Relaxed point defects in MoISe (F-43m)

Each is one defect in a periodic cell, named by the atoms that it adds and removes. Nearby atoms may have rearranged, and its site needn't be the most stable one. Unless it was free, the lattice is the bulk crystal's, which may come from another functional.

One interstitial H atom (HI16Mo16Se16, charge -1), relaxed in r2SCAN+rVV10:
49
Lattice="0 10.5317 0 -10.5317 0 0 0 0 10.5317" pbc="T T T"
Mo -9.52 1.023 1.023
Mo -6.278 4.31 1.038
Mo -0.985 9.547 1.02
Mo -4.256 6.288 1.091
I -9.2 3.955 1.347
I -1.329 6.63 1.347
I -6.608 1.386 1.379
Se -1.395 1.417 1.423
Se -9.113 9.149 1.43
I -3.907 9.238 1.373
Se -3.882 3.876 1.465
Se -6.672 6.71 1.451
Se -1.478 3.85 3.846
Se -3.878 1.465 3.877
I -3.958 6.646 3.923
Se -9.217 6.686 3.901
Se -6.643 9.144 3.948
I -1.337 9.219 3.944
I -9.203 1.348 3.956
I -6.657 3.992 3.988
Mo -6.275 1.037 4.313
Mo -9.612 4.28 4.281
Mo -1.111 6.266 4.262
Mo -4.237 9.588 4.305
Mo -4.257 1.089 6.289
Mo -1.116 4.262 6.261
H -8.083 6.244 6.281
Mo -9.743 6.25 6.254
Mo -6.18 9.573 6.339
I -1.338 1.358 6.624
I -3.969 3.918 6.647
I -9.119 9.151 6.623
Se -6.675 1.443 6.713
Se -9.227 3.893 6.689
Se -1.642 6.662 6.656
Se -3.766 9.264 6.712
I -5.948 6.766 6.764
Se -9.112 1.426 9.149
Se -6.65 3.948 9.147
Se -1.367 9.142 9.144
I -3.915 1.377 9.239
I -1.344 3.948 9.211
I -9.132 6.622 9.153
Se -3.777 6.714 9.265
I -6.564 9.266 9.263
Mo -0.985 1.019 9.551
Mo -4.243 4.305 9.589
Mo -6.185 6.34 9.578
Mo -9.498 9.549 9.552

One interstitial H atom (HI16Mo16Se16, atomic moments summing to 0.9 μB), loosely relaxed in r2SCAN+rVV10:
49
Lattice="0 10.5317 0 -10.5317 0 0 0 0 10.5317" pbc="T T T"
Mo -9.516 1.022 1.023
Mo -6.267 4.313 1.036
Mo -0.989 9.554 1.022
Mo -4.253 6.299 1.086
I -1.323 6.636 1.348
I -6.606 1.393 1.386
Se -1.388 1.427 1.434
I -9.188 3.949 1.361
Se -6.671 6.712 1.447
Se -9.117 9.146 1.431
I -3.913 9.25 1.371
Se -3.869 3.887 1.466
Se -3.865 1.469 3.889
Se -1.453 3.903 3.908
I -3.957 6.647 3.921
Se -9.203 6.662 3.873
Se -6.64 9.147 3.94
I -1.327 9.235 3.948
I -9.191 1.357 3.954
I -6.654 3.982 3.978
Mo -6.264 1.037 4.315
Mo -9.581 4.265 4.268
Mo -1.102 6.332 4.263
Mo -4.235 9.589 4.306
Mo -9.767 6.241 6.236
H -8.107 6.184 6.196
Mo -4.254 1.082 6.299
Mo -1.106 4.257 6.33
Mo -6.189 9.571 6.334
I -1.327 1.353 6.633
I -3.965 3.916 6.648
I -9.129 9.139 6.618
Se -6.672 1.441 6.715
Se -9.21 3.875 6.667
Se -1.671 6.653 6.655
Se -3.776 9.253 6.716
I -6.015 6.76 6.756
Se -9.115 1.426 9.147
Se -6.647 3.943 9.148
I -9.145 6.617 9.145
Se -1.376 9.145 9.146
I -3.918 1.374 9.249
I -1.334 3.95 9.23
Se -3.783 6.718 9.257
I -6.582 9.257 9.254
Mo -0.988 1.02 9.56
Mo -4.241 4.307 9.589
Mo -6.19 6.339 9.575
Mo -9.507 9.549 9.554

One interstitial H atom (HI32Mo32Se32, charge +1), relaxed in r2SCAN+rVV10:
97
Lattice="-10.5317 0 10.5317 0 10.5317 10.5317 -10.5317 10.5317 0" pbc="T T T"
Se -1.412 1.41 1.412
Se -3.863 3.863 1.407
Se -6.67 6.669 1.407
Se -9.122 9.121 1.412
Se -3.864 1.405 3.863
I -6.599 3.93 3.934
Se -1.408 3.863 3.862
I -3.93 6.6 3.931
Se -9.127 6.669 3.863
Se -6.67 9.126 3.862
I -11.872 9.189 3.935
I -9.189 11.872 3.93
Mo -9.528 6.268 6.268
Mo -6.269 9.527 6.268
Mo -14.796 11.536 6.268
Mo -11.537 14.795 6.268
I -3.934 3.93 6.598
I -6.602 6.599 6.601
I -9.195 9.193 6.603
I -11.871 11.87 6.606
Se -6.67 1.406 6.669
Se -9.126 3.863 6.67
Se -11.935 6.672 6.673
Se -1.408 6.669 6.669
Se -14.392 9.13 6.674
Se -3.863 9.126 6.67
Se -6.673 11.934 6.673
Se -9.13 14.392 6.674
Se -9.123 1.411 9.121
Se -6.67 3.863 9.125
Se -14.393 6.672 9.13
Se -3.864 6.669 9.126
Se -11.937 9.128 9.127
Se -1.412 9.121 9.121
Se -9.128 11.936 9.128
Se -6.674 14.392 9.13
I -11.872 3.929 9.193
I -9.193 6.604 9.193
I -17.131 9.189 9.194
I -6.603 9.192 9.195
I -14.457 11.87 9.193
I -3.93 11.871 9.19
I -11.869 14.457 9.195
I -9.19 17.132 9.191
Mo -6.269 6.268 9.528
Mo -9.532 9.531 9.532
Mo -11.533 11.532 9.532
Mo -14.796 14.795 9.528
H -0.002 10.531 10.533
Mo -14.796 6.268 11.537
Mo -11.533 9.531 11.532
Mo -9.532 11.532 11.533
Mo -16.796 14.799 11.531
Mo -6.269 14.795 11.536
Mo -14.8 16.796 11.532
Mo -20.029 11.566 11.568
Mo -11.569 20.027 11.568
I -9.192 3.929 11.872
I -11.871 6.603 11.87
Se -6.673 6.672 11.934
Se -9.128 9.127 11.937
I -14.461 9.193 11.868
I -3.935 9.189 11.871
I -17.135 11.872 11.875
Se -11.937 11.936 11.937
I -6.606 11.87 11.871
Se -14.391 14.391 11.935
I -9.195 14.458 11.868
I -11.874 17.131 11.874
Se -9.131 6.672 14.392
Se -6.674 9.13 14.391
Se -14.392 11.934 14.392
Se -11.935 14.392 14.391
I -11.869 9.193 14.462
I -9.193 11.87 14.458
I -17.133 14.458 14.464
I -14.462 17.13 14.463
Mo -11.537 6.268 14.796
Mo -14.796 9.527 14.796
Mo -16.797 11.531 14.8
Mo -6.269 11.536 14.796
Mo -20.065 14.799 14.801
Mo -9.528 14.795 14.796
Mo -11.533 16.796 14.8
Mo -14.801 20.063 14.8
Mo -14.8 11.531 16.796
Mo -11.532 14.799 16.796
Mo -20.065 16.796 16.797
Mo -16.797 20.064 16.796
I -9.194 9.19 17.13
I -11.874 11.871 17.134
I -14.464 14.459 17.132
I -17.136 17.132 17.136
Mo -11.569 11.567 20.029
Mo -20.029 20.027 20.029
Mo -14.801 14.799 20.065
Mo -16.797 16.796 20.065
